Relaxed structures from a DFT study of Si(nPr)(OMe)3 adsorbed on Mo(110), with half a layer of O in threefold hollows (2×1)

They can include metastable forms and reference structures, such as a clean host or a free molecule. Learned potentials proposed many of the starting structures, and made any amorphous part.

A slab (C6H16Mo104O16Si), relaxed in r2SCAN+rVV10 with the first 52 atoms held:
143
Lattice="13.7045 0 0 -5.4097 13.2607 0 0 0 32" pbc="T T F"
Mo 2.164 0.51 5
Mo 9.016 0.51 5
Mo -0.361 1.53 5
Mo 6.492 1.53 5
Mo 3.967 2.55 5
Mo 10.819 2.55 5
Mo 1.443 3.57 5
Mo 8.295 3.57 5
Mo -1.082 4.59 5
Mo 5.77 4.59 5
Mo 3.246 5.61 5
Mo 10.098 5.61 5
Mo 0.721 6.63 5
Mo 7.574 6.63 5
Mo -1.803 7.65 5
Mo 5.049 7.65 5
Mo 2.525 8.671 5
Mo 9.377 8.671 5
Mo 0 9.691 5
Mo 6.852 9.691 5
Mo -2.525 10.711 5
Mo 4.328 10.711 5
Mo 1.803 11.731 5
Mo 8.655 11.731 5
Mo -0.721 12.751 5
Mo 6.131 12.751 5
Mo 0 0 7.223
Mo 6.852 0 7.223
Mo 4.328 1.02 7.223
Mo 11.18 1.02 7.223
Mo 1.803 2.04 7.223
Mo 8.655 2.04 7.223
Mo -0.721 3.06 7.223
Mo 6.131 3.06 7.223
Mo 3.606 4.08 7.223
Mo 10.459 4.08 7.223
Mo 1.082 5.1 7.223
Mo 7.934 5.1 7.223
Mo -1.443 6.12 7.223
Mo 5.41 6.12 7.223
Mo 2.885 7.14 7.223
Mo 9.737 7.14 7.223
Mo 0.361 8.161 7.223
Mo 7.213 8.161 7.223
Mo -2.164 9.181 7.223
Mo 4.688 9.181 7.223
Mo 2.164 10.201 7.223
Mo 9.016 10.201 7.223
Mo -0.361 11.221 7.223
Mo 6.492 11.221 7.223
Mo -2.885 12.241 7.223
Mo 3.967 12.241 7.223
Mo 2.19 0.509 9.424
Mo -0.337 1.537 9.427
Mo 10.843 2.559 9.43
Mo 8.322 3.577 9.425
Mo 5.784 4.592 9.436
Mo 0.748 6.625 9.436
Mo -1.783 7.653 9.426
Mo 9.398 8.674 9.431
Mo 6.877 9.694 9.432
Mo 4.353 10.716 9.431
Mo 1.829 11.735 9.43
Mo -0.693 12.748 9.425
Mo 9.03 0.513 9.484
Mo 6.508 1.529 9.477
Mo 3.982 2.544 9.483
Mo 1.47 3.567 9.505
Mo -1.053 4.591 9.494
Mo 3.258 5.605 9.453
Mo 10.112 5.612 9.485
Mo 7.582 6.629 9.485
Mo 5.053 7.646 9.485
Mo 2.533 8.67 9.481
Mo 0.01 9.689 9.479
Mo -2.515 10.709 9.483
Mo 8.666 11.732 9.482
Mo 6.144 12.753 9.481
Mo 0.135 0.026 11.626
Mo 11.32 1.054 11.632
Mo 8.796 2.07 11.635
Mo 6.28 3.076 11.602
Mo -1.305 6.152 11.62
Mo 9.867 7.172 11.636
Mo 7.35 8.194 11.636
Mo 4.828 9.231 11.624
Mo 2.298 10.25 11.63
Mo -0.228 11.253 11.633
Mo -2.753 12.263 11.624
Mo 6.819 0.005 11.695
Mo 4.291 1.02 11.681
Mo 1.764 2.044 11.684
Mo -0.752 3.07 11.692
Mo 3.74 4.127 11.694
Mo 10.429 4.092 11.697
Mo 7.904 5.11 11.685
Mo 1.206 5.157 11.721
Mo 5.38 6.138 11.685
Mo 2.848 7.176 11.68
Mo 0.32 8.193 11.668
Mo -2.205 9.188 11.694
Mo 8.977 10.206 11.699
Mo 6.457 11.234 11.699
Mo 3.934 12.256 11.698
O 8.476 0.466 12.817
O 5.942 1.474 12.807
O 3.4 2.424 12.829
O 0.878 3.458 12.846
O -1.625 4.543 12.825
O 9.555 5.56 12.818
O 7.023 6.568 12.821
O 4.494 7.616 12.803
O 1.966 8.642 12.811
O -0.55 9.641 12.815
O -3.067 10.658 12.814
O 8.117 11.68 12.816
O 5.593 12.705 12.817
O 4.202 4.812 13.965
O 1.801 5.874 13.98
H 6.19 4.286 14.213
H 0.507 7.448 14.427
H -0.209 5.797 14.492
H 5.004 2.992 14.58
C 5.227 4.053 14.672
C 0.662 6.409 14.721
Si 3.107 5.565 14.988
H 5.763 6.874 14.961
H 3.392 7.929 15.069
H 2.584 2.697 15.154
H 5.414 9.309 15.248
H 1.016 3.396 15.587
H 5.254 4.346 15.723
C 3.747 7.127 15.727
H 0.86 6.363 15.795
C 2.047 3.261 15.92
C 5.275 7.243 15.866
C 5.71 8.684 16.096
O 2.664 4.535 16.154
H 6.794 8.76 16.202
H 5.62 6.614 16.693
H 3.266 7.284 16.699
H 2.061 2.715 16.861
H 5.249 9.103 16.993

A slab (C6H16Mo104O16Si), relaxed in r2SCAN+rVV10 with the first 52 atoms held:
143
Lattice="13.7045 0 0 -5.4097 13.2607 0 0 0 32" pbc="T T F"
Mo 2.164 0.51 5
Mo 9.016 0.51 5
Mo -0.361 1.53 5
Mo 6.492 1.53 5
Mo 3.967 2.55 5
Mo 10.819 2.55 5
Mo 1.443 3.57 5
Mo 8.295 3.57 5
Mo -1.082 4.59 5
Mo 5.77 4.59 5
Mo 3.246 5.61 5
Mo 10.098 5.61 5
Mo 0.721 6.63 5
Mo 7.574 6.63 5
Mo -1.803 7.65 5
Mo 5.049 7.65 5
Mo 2.525 8.671 5
Mo 9.377 8.671 5
Mo 0 9.691 5
Mo 6.852 9.691 5
Mo -2.525 10.711 5
Mo 4.328 10.711 5
Mo 1.803 11.731 5
Mo 8.655 11.731 5
Mo -0.721 12.751 5
Mo 6.131 12.751 5
Mo 0 0 7.223
Mo 6.852 0 7.223
Mo 4.328 1.02 7.223
Mo 11.18 1.02 7.223
Mo 1.803 2.04 7.223
Mo 8.655 2.04 7.223
Mo -0.721 3.06 7.223
Mo 6.131 3.06 7.223
Mo 3.606 4.08 7.223
Mo 10.459 4.08 7.223
Mo 1.082 5.1 7.223
Mo 7.934 5.1 7.223
Mo -1.443 6.12 7.223
Mo 5.41 6.12 7.223
Mo 2.885 7.14 7.223
Mo 9.737 7.14 7.223
Mo 0.361 8.161 7.223
Mo 7.213 8.161 7.223
Mo -2.164 9.181 7.223
Mo 4.688 9.181 7.223
Mo 2.164 10.201 7.223
Mo 9.016 10.201 7.223
Mo -0.361 11.221 7.223
Mo 6.492 11.221 7.223
Mo -2.885 12.241 7.223
Mo 3.967 12.241 7.223
Mo 2.195 0.506 9.422
Mo -0.334 1.526 9.42
Mo 10.841 2.556 9.425
Mo 8.318 3.58 9.43
Mo 5.796 4.598 9.428
Mo 3.257 5.612 9.438
Mo -1.775 7.646 9.437
Mo 9.397 8.674 9.426
Mo 6.873 9.694 9.431
Mo 4.351 10.715 9.432
Mo 1.829 11.736 9.431
Mo -0.694 12.755 9.43
Mo 9.029 0.514 9.481
Mo 6.505 1.534 9.484
Mo 3.983 2.55 9.479
Mo 1.458 3.564 9.481
Mo -1.055 4.586 9.5
Mo 10.127 5.611 9.493
Mo 0.732 6.623 9.458
Mo 7.588 6.633 9.486
Mo 5.058 7.65 9.485
Mo 2.53 8.666 9.486
Mo 0.01 9.689 9.483
Mo -2.513 10.708 9.48
Mo 8.666 11.729 9.482
Mo 6.142 12.752 9.481
Mo 0.134 0.019 11.62
Mo 11.315 1.045 11.624
Mo 8.796 2.076 11.633
Mo 6.272 3.093 11.636
Mo 3.746 4.105 11.61
Mo 9.872 7.175 11.618
Mo 7.342 8.192 11.637
Mo 4.828 9.215 11.636
Mo 2.304 10.25 11.629
Mo -0.225 11.272 11.631
Mo -2.749 12.274 11.632
Mo 6.82 0.018 11.698
Mo 4.295 1.029 11.695
Mo 1.77 2.036 11.673
Mo -0.759 3.058 11.67
Mo 10.428 4.089 11.689
Mo 7.905 5.112 11.7
Mo 1.213 5.159 11.71
Mo 5.378 6.131 11.69
Mo -1.328 6.196 11.723
Mo 2.856 7.169 11.682
Mo 0.328 8.197 11.689
Mo -2.201 9.215 11.666
Mo 8.977 10.208 11.694
Mo 6.454 11.227 11.698
Mo 3.933 12.255 11.699
O 8.479 0.466 12.817
O 5.952 1.488 12.818
O 3.418 2.499 12.806
O 0.873 3.422 12.817
O -1.635 4.467 12.829
O 9.56 5.563 12.826
O 7.033 6.582 12.819
O 4.499 7.591 12.821
O 1.978 8.636 12.81
O -0.552 9.664 12.813
O -3.072 10.662 12.815
O 8.114 11.678 12.813
O 5.593 12.701 12.816
O 1.468 5.764 14.016
O -0.904 6.867 14.011
H 3.494 5.444 14.27
H -1.965 8.607 14.406
H 10.78 7.086 14.473
H 2.459 4.024 14.617
C 2.56 5.104 14.72
C -1.975 7.562 14.716
H -0.273 3.694 14.982
Si 0.148 6.034 15.015
H 11.127 4.833 15.114
H 11.37 2.382 15.348
H 0.567 8.92 15.316
H 2.176 8.208 15.512
C -0.528 4.47 15.712
H 2.548 5.398 15.772
H -1.803 7.511 15.793
C 11.662 4.429 15.976
C 1.193 8.314 15.977
C 11.177 3.008 16.225
O 0.604 7.027 16.212
H 10.103 2.981 16.421
H 0.021 4.229 16.628
H 11.416 5.065 16.833
H 1.293 8.809 16.941
H 11.69 2.554 17.076

A slab (C6H16Mo104O16Si), relaxed in r2SCAN+rVV10 with the first 52 atoms held:
143
Lattice="13.7045 0 0 -5.4097 13.2607 0 0 0 32" pbc="T T F"
Mo 2.164 0.51 5
Mo 9.016 0.51 5
Mo -0.361 1.53 5
Mo 6.492 1.53 5
Mo 3.967 2.55 5
Mo 10.819 2.55 5
Mo 1.443 3.57 5
Mo 8.295 3.57 5
Mo -1.082 4.59 5
Mo 5.77 4.59 5
Mo 3.246 5.61 5
Mo 10.098 5.61 5
Mo 0.721 6.63 5
Mo 7.574 6.63 5
Mo -1.803 7.65 5
Mo 5.049 7.65 5
Mo 2.525 8.671 5
Mo 9.377 8.671 5
Mo 0 9.691 5
Mo 6.852 9.691 5
Mo -2.525 10.711 5
Mo 4.328 10.711 5
Mo 1.803 11.731 5
Mo 8.655 11.731 5
Mo -0.721 12.751 5
Mo 6.131 12.751 5
Mo 0 0 7.223
Mo 6.852 0 7.223
Mo 4.328 1.02 7.223
Mo 11.18 1.02 7.223
Mo 1.803 2.04 7.223
Mo 8.655 2.04 7.223
Mo -0.721 3.06 7.223
Mo 6.131 3.06 7.223
Mo 3.606 4.08 7.223
Mo 10.459 4.08 7.223
Mo 1.082 5.1 7.223
Mo 7.934 5.1 7.223
Mo -1.443 6.12 7.223
Mo 5.41 6.12 7.223
Mo 2.885 7.14 7.223
Mo 9.737 7.14 7.223
Mo 0.361 8.161 7.223
Mo 7.213 8.161 7.223
Mo -2.164 9.181 7.223
Mo 4.688 9.181 7.223
Mo 2.164 10.201 7.223
Mo 9.016 10.201 7.223
Mo -0.361 11.221 7.223
Mo 6.492 11.221 7.223
Mo -2.885 12.241 7.223
Mo 3.967 12.241 7.223
Mo 2.191 0.519 9.43
Mo -0.336 1.537 9.432
Mo 10.847 2.555 9.424
Mo 8.318 3.561 9.441
Mo 5.806 4.593 9.43
Mo 3.26 5.614 9.416
Mo 0.743 6.638 9.428
Mo -1.782 7.657 9.424
Mo 9.373 8.67 9.441
Mo 6.873 9.699 9.443
Mo 4.351 10.716 9.431
Mo 1.825 11.732 9.431
Mo -0.701 12.751 9.432
Mo 9.03 0.505 9.483
Mo 6.503 1.522 9.487
Mo 3.985 2.551 9.483
Mo 1.456 3.574 9.483
Mo -1.069 4.595 9.483
Mo 10.095 5.608 9.479
Mo 7.585 6.634 9.49
Mo 5.079 7.648 9.484
Mo 2.536 8.671 9.482
Mo 0.01 9.689 9.483
Mo -2.515 10.71 9.482
Mo 8.666 11.736 9.48
Mo 6.144 12.755 9.485
Mo 0.151 0.043 11.63
Mo 11.308 1.061 11.639
Mo 8.822 2.023 11.624
Mo 6.229 3.037 11.629
Mo 3.742 4.103 11.622
Mo 1.209 5.139 11.634
Mo 5.349 6.11 11.627
Mo -1.307 6.152 11.624
Mo 9.859 7.173 11.594
Mo 4.833 9.227 11.62
Mo 2.288 10.225 11.634
Mo -0.225 11.238 11.637
Mo -2.747 12.278 11.634
Mo 4.282 1.011 11.706
Mo 1.773 2.056 11.697
Mo -0.747 3.07 11.697
Mo 10.447 4.079 11.68
Mo 2.85 7.146 11.683
Mo 0.319 8.166 11.697
Mo -2.207 9.185 11.692
Mo 8.985 10.248 11.677
Mo 6.458 11.268 11.696
Mo 3.932 12.237 11.702
Mo 1.404 13.249 11.701
Mo 7.919 4.928 11.766
Mo 7.314 8.346 11.815
O 8.464 0.437 12.824
O 5.953 1.45 12.833
O 3.427 2.491 12.821
O 0.913 3.527 12.816
O -1.616 4.539 12.814
O 9.602 5.578 12.777
O 7.022 6.5 12.763
O 4.505 7.581 12.785
O 1.988 8.612 12.811
O -0.545 9.631 12.817
O -3.067 10.654 12.816
O 8.116 11.709 12.822
O 5.588 12.723 12.824
O 7.427 4.69 14.022
H 4.702 5.159 13.997
O 7.416 8.296 13.987
Si 7.281 6.455 14.47
H 7.713 2.738 14.608
H 9.861 7.895 14.56
H 9.127 3.812 14.839
H 8.423 9.927 14.788
C 8.036 3.742 14.894
C 7.513 9.343 14.949
H 6.651 10.01 14.857
C 4.714 5.322 15.093
H 10.597 6.362 15.07
H 2.907 6.509 15.081
H 2.622 4.771 15.274
C 9.851 7.116 15.333
H 5.199 7.415 15.276
C 5.692 6.451 15.441
H 5.074 4.371 15.498
C 3.289 5.594 15.544
O 8.579 6.516 15.459
H 7.728 3.935 15.924
H 7.535 8.909 15.951
H 10.116 7.575 16.287
H 5.934 6.409 16.509
H 3.24 5.729 16.628

A slab (C6H16Mo104O16Si), relaxed in rev-vdW-DF2 with the first 52 atoms held:
143
Lattice="13.7223 0 0 -5.4167 13.278 0 0 0 32.0416" pbc="T T F"
Mo 2.167 0.511 5.007
Mo 9.028 0.511 5.007
Mo -0.361 1.532 5.007
Mo 6.5 1.532 5.007
Mo 3.972 2.553 5.007
Mo 10.833 2.553 5.007
Mo 1.445 3.575 5.007
Mo 8.306 3.575 5.007
Mo -1.083 4.596 5.007
Mo 5.778 4.596 5.007
Mo 3.25 5.617 5.007
Mo 10.111 5.617 5.007
Mo 0.722 6.639 5.007
Mo 7.584 6.639 5.007
Mo -1.805 7.66 5.007
Mo 5.056 7.66 5.007
Mo 2.528 8.682 5.007
Mo 9.389 8.682 5.007
Mo 0 9.704 5.007
Mo 6.861 9.704 5.007
Mo -2.528 10.725 5.007
Mo 4.334 10.725 5.007
Mo 1.805 11.746 5.007
Mo 8.666 11.746 5.007
Mo -0.722 12.768 5.007
Mo 6.139 12.768 5.007
Mo 0 0 7.232
Mo 6.861 0 7.232
Mo 4.334 1.021 7.232
Mo 11.195 1.021 7.232
Mo 1.805 2.043 7.232
Mo 8.666 2.043 7.232
Mo -0.722 3.064 7.232
Mo 6.139 3.064 7.232
Mo 3.611 4.085 7.232
Mo 10.473 4.085 7.232
Mo 1.083 5.107 7.232
Mo 7.944 5.107 7.232
Mo -1.445 6.128 7.232
Mo 5.417 6.128 7.232
Mo 2.889 7.149 7.232
Mo 9.75 7.149 7.232
Mo 0.361 8.172 7.232
Mo 7.222 8.172 7.232
Mo -2.167 9.193 7.232
Mo 4.694 9.193 7.232
Mo 2.167 10.214 7.232
Mo 9.028 10.214 7.232
Mo -0.362 11.236 7.232
Mo 6.5 11.236 7.232
Mo -2.889 12.257 7.232
Mo 3.972 12.257 7.232
Mo 2.197 0.51 9.434
Mo -0.335 1.539 9.438
Mo 10.86 2.563 9.441
Mo 8.335 3.583 9.437
Mo 5.792 4.598 9.449
Mo 0.753 6.633 9.449
Mo -1.782 7.664 9.438
Mo 9.413 8.685 9.443
Mo 6.888 9.707 9.443
Mo 4.362 10.73 9.441
Mo 1.835 11.75 9.442
Mo -0.69 12.764 9.436
Mo 9.043 0.516 9.496
Mo 6.518 1.531 9.488
Mo 3.989 2.55 9.498
Mo 1.473 3.573 9.518
Mo -1.053 4.597 9.505
Mo 3.264 5.611 9.467
Mo 10.127 5.62 9.498
Mo 7.593 6.639 9.498
Mo 5.061 7.657 9.496
Mo 2.538 8.682 9.493
Mo 0.012 9.702 9.492
Mo -2.516 10.724 9.495
Mo 8.68 11.748 9.494
Mo 6.153 12.772 9.493
Mo 0.145 0.021 11.64
Mo 11.343 1.053 11.647
Mo 6.295 3.078 11.616
Mo -1.298 6.158 11.634
Mo 4.845 9.244 11.64
Mo 2.311 10.262 11.648
Mo -0.217 11.264 11.648
Mo -2.746 12.274 11.639
Mo 6.84 0.009 11.704
Mo 4.308 1.022 11.689
Mo 1.777 2.046 11.692
Mo 8.816 2.071 11.651
Mo -0.743 3.075 11.701
Mo 3.748 4.135 11.721
Mo 10.452 4.099 11.708
Mo 7.923 5.12 11.698
Mo 1.221 5.162 11.746
Mo 5.398 6.155 11.693
Mo 2.867 7.193 11.689
Mo 9.889 7.179 11.653
Mo 0.335 8.204 11.68
Mo 7.371 8.204 11.651
Mo -2.195 9.201 11.705
Mo 9.002 10.222 11.709
Mo 6.477 11.252 11.709
Mo 3.951 12.275 11.708
O 8.488 0.462 12.842
O 5.95 1.47 12.831
O -1.628 4.542 12.848
O 9.568 5.563 12.843
O 7.033 6.576 12.845
O 4.507 7.625 12.829
O 1.975 8.648 12.837
O -0.547 9.648 12.84
O -3.069 10.666 12.839
O 8.129 11.69 12.842
O 5.602 12.718 12.842
O 3.404 2.415 12.852
O 0.879 3.447 12.867
O 4.177 4.792 14.014
O 1.75 5.85 14.039
H 6.183 4.281 14.248
H -0.275 5.79 14.539
H 0.461 7.446 14.48
H 5.004 2.966 14.625
C 5.217 4.038 14.718
C 0.608 6.398 14.776
Si 3.074 5.55 15.046
H 5.751 6.908 15.042
H 3.372 7.93 15.111
H 2.568 2.665 15.227
H 5.387 9.344 15.444
H 0.988 3.342 15.706
H 5.25 4.33 15.777
C 3.714 7.126 15.786
H 0.798 6.347 15.859
C 2.038 3.226 16.012
C 5.241 7.237 15.961
O 2.64 4.516 16.23
C 5.672 8.671 16.269
H 6.761 8.742 16.398
H 5.575 6.567 16.771
H 3.207 7.289 16.753
H 2.088 2.677 16.96
H 5.194 9.046 17.187

A slab (C6H16Mo104O16Si), relaxed in vdW-DF2 with the first 52 atoms held:
143
Lattice="14.0718 0 0 -5.5546 13.6161 0 0 0 32.8576" pbc="T T F"
Mo 2.222 0.524 5.134
Mo 9.258 0.524 5.134
Mo -0.371 1.571 5.134
Mo 6.666 1.571 5.134
Mo 4.073 2.618 5.134
Mo 11.109 2.618 5.134
Mo 1.482 3.666 5.134
Mo 8.517 3.666 5.134
Mo -1.111 4.713 5.134
Mo 5.925 4.713 5.134
Mo 3.333 5.76 5.134
Mo 10.369 5.76 5.134
Mo 0.74 6.808 5.134
Mo 7.777 6.808 5.134
Mo -1.851 7.855 5.134
Mo 5.184 7.855 5.134
Mo 2.593 8.903 5.134
Mo 9.628 8.903 5.134
Mo 0 9.951 5.134
Mo 7.036 9.951 5.134
Mo -2.593 10.998 5.134
Mo 4.444 10.998 5.134
Mo 1.851 12.045 5.134
Mo 8.887 12.045 5.134
Mo -0.74 13.093 5.134
Mo 6.295 13.093 5.134
Mo 0 0 7.417
Mo 7.036 0 7.417
Mo 4.444 1.047 7.417
Mo 11.48 1.047 7.417
Mo 1.851 2.095 7.417
Mo 8.887 2.095 7.417
Mo -0.74 3.142 7.417
Mo 6.295 3.142 7.417
Mo 3.703 4.189 7.417
Mo 10.739 4.189 7.417
Mo 1.111 5.237 7.417
Mo 8.147 5.237 7.417
Mo -1.482 6.284 7.417
Mo 5.555 6.284 7.417
Mo 2.962 7.331 7.417
Mo 9.998 7.331 7.417
Mo 0.371 8.38 7.417
Mo 7.406 8.38 7.417
Mo -2.222 9.427 7.417
Mo 4.814 9.427 7.417
Mo 2.222 10.474 7.417
Mo 9.258 10.474 7.417
Mo -0.371 11.522 7.417
Mo 6.666 11.522 7.417
Mo -2.962 12.569 7.417
Mo 4.073 12.569 7.417
Mo 2.251 0.523 9.675
Mo 9.269 0.526 9.741
Mo -0.345 1.578 9.679
Mo 6.679 1.567 9.732
Mo 4.085 2.614 9.744
Mo 11.135 2.627 9.682
Mo 8.548 3.674 9.677
Mo -1.086 4.712 9.748
Mo 5.939 4.713 9.689
Mo 3.348 5.752 9.705
Mo 10.381 5.761 9.741
Mo 0.771 6.8 9.689
Mo 7.785 6.806 9.741
Mo 5.189 7.849 9.738
Mo -1.829 7.86 9.677
Mo 2.6 8.898 9.737
Mo 9.652 8.906 9.684
Mo 0.009 9.945 9.735
Mo 7.063 9.954 9.684
Mo -2.583 10.995 9.738
Mo 4.473 11.003 9.684
Mo 1.881 12.048 9.684
Mo 8.897 12.045 9.738
Mo -0.708 13.089 9.676
Mo 6.306 13.095 9.737
Mo 1.506 3.663 9.763
Mo 0.153 0.036 11.938
Mo 11.638 1.094 11.946
Mo 9.042 2.14 11.949
Mo 6.461 3.172 11.912
Mo -1.33 6.331 11.927
Mo 4.973 9.493 11.941
Mo 2.376 10.536 11.947
Mo -0.218 11.566 11.947
Mo -2.808 12.599 11.935
Mo 6.988 0.003 12.011
Mo 4.394 1.04 11.993
Mo 1.798 2.087 11.997
Mo -0.789 3.145 12.005
Mo 10.693 4.197 12.014
Mo 3.844 4.263 12.026
Mo 8.1 5.243 12.003
Mo 1.263 5.309 12.035
Mo 5.511 6.309 11.99
Mo 2.918 7.373 11.985
Mo 10.148 7.374 11.951
Mo 0.319 8.404 11.984
Mo 7.564 8.428 11.95
Mo -2.276 9.429 12.009
Mo 9.205 10.475 12.014
Mo 6.616 11.532 12.015
Mo 4.025 12.582 12.015
O 8.696 0.488 13.14
O 6.094 1.524 13.127
O 3.487 2.486 13.143
O -1.673 4.675 13.142
O 9.803 5.716 13.142
O 7.2 6.753 13.141
O 4.612 7.827 13.125
O 2.016 8.875 13.133
O -0.569 9.903 13.135
O -3.156 10.947 13.136
O 8.327 11.998 13.139
O 5.735 13.052 13.139
O 0.895 3.545 13.158
O 4.174 4.893 14.51
O 1.74 5.981 14.531
H 6.21 4.505 14.83
H -0.312 5.977 14.939
H 0.461 7.601 14.948
H 5.13 3.078 14.957
C 5.254 4.131 15.195
C 0.562 6.554 15.234
Si 3.077 5.686 15.529
H 5.787 7.061 15.483
H 3.421 8.075 15.539
H 1.13 3.453 15.918
H 5.463 9.502 15.906
H 2.73 2.692 16.037
C 3.748 7.288 16.229
H 5.194 4.28 16.273
H 0.695 6.478 16.314
C 5.29 7.386 16.4
C 2.026 3.362 16.535
C 5.743 8.824 16.718
O 2.637 4.675 16.753
H 6.827 8.876 16.84
H 5.617 6.713 17.2
H 3.254 7.486 17.187
H 1.769 2.968 17.516
H 5.28 9.193 17.638
